Relaxed point defects in Sc2CCl2 (P-3m1)

Each is one defect in a periodic cell, named by the atoms that it adds and removes. Nearby atoms may have rearranged, and its site needn't be the most stable one. Unless it was free, the lattice is the bulk crystal's, which may come from another functional.

One interstitial H atom (C12Cl24HSc24, charge -1), loosely relaxed in r2SCAN+rVV10:
61
Lattice="6.8544 0 -8.8642 -3.4272 5.9361 -8.8642 3.4272 5.9361 8.8642" pbc="T T T"
Cl 1.733 4.937 -11.776
Cl 5.144 4.944 -11.759
Cl 3.427 7.917 -11.763
Sc 3.447 3.948 -10.087
Sc 1.714 6.914 -10.095
Sc 5.143 6.928 -10.087
C 5.147 2.964 -8.86
C 0.101 5.879 -8.914
C 3.444 5.931 -8.859
C 6.844 5.955 -8.859
C 5.129 8.892 -8.864
H -1.712 6.926 -8.171
Sc 6.922 1.939 -7.64
Sc 3.437 1.971 -7.638
Sc 1.726 4.939 -7.65
Sc 5.149 4.943 -7.634
Sc -1.712 5.016 -7.636
Sc -0.067 7.88 -7.64
Sc 3.418 7.908 -7.638
Sc 6.859 7.924 -7.637
Sc 5.13 10.877 -7.648
Cl 5.152 0.992 -5.976
Cl 6.856 3.949 -5.975
Cl 0 3.969 -5.972
Cl 3.434 3.954 -5.962
Cl 1.701 6.929 -5.979
Cl 5.141 6.926 -5.962
Cl 3.42 9.89 -5.962
Cl 6.856 9.905 -5.974
Cl -1.715 6.928 -5.79
Cl 0.013 1.971 -2.889
Cl 3.418 1.971 -2.89
Cl 8.553 4.937 -2.911
Cl 1.714 4.96 -2.914
Cl 5.14 4.95 -2.902
Cl 0.005 7.912 -2.897
Cl 3.43 7.91 -2.906
Cl 6.853 7.915 -2.906
Cl 1.715 10.891 -2.892
Sc 1.716 0.987 -1.187
Sc 6.836 3.948 -1.222
Sc 0.007 3.967 -1.226
Sc 3.421 3.966 -1.228
Sc 1.715 6.944 -1.222
Sc 5.14 6.927 -1.224
Sc 8.569 6.915 -1.231
Sc -0.01 9.899 -1.228
Sc 3.438 9.899 -1.229
C 5.135 2.966 0.004
C 1.715 3.087 -0.034
C 6.839 5.932 0.005
C 10.183 5.877 -0.047
C 3.44 5.956 0.004
C 1.715 8.907 0.011
C 5.154 8.892 0.001
Sc 5.134 4.943 1.23
Sc 1.715 4.959 1.222
Sc 3.425 7.923 1.228
Cl 3.425 3.952 2.892
Cl 1.714 6.939 2.905
Cl 5.141 6.926 2.903
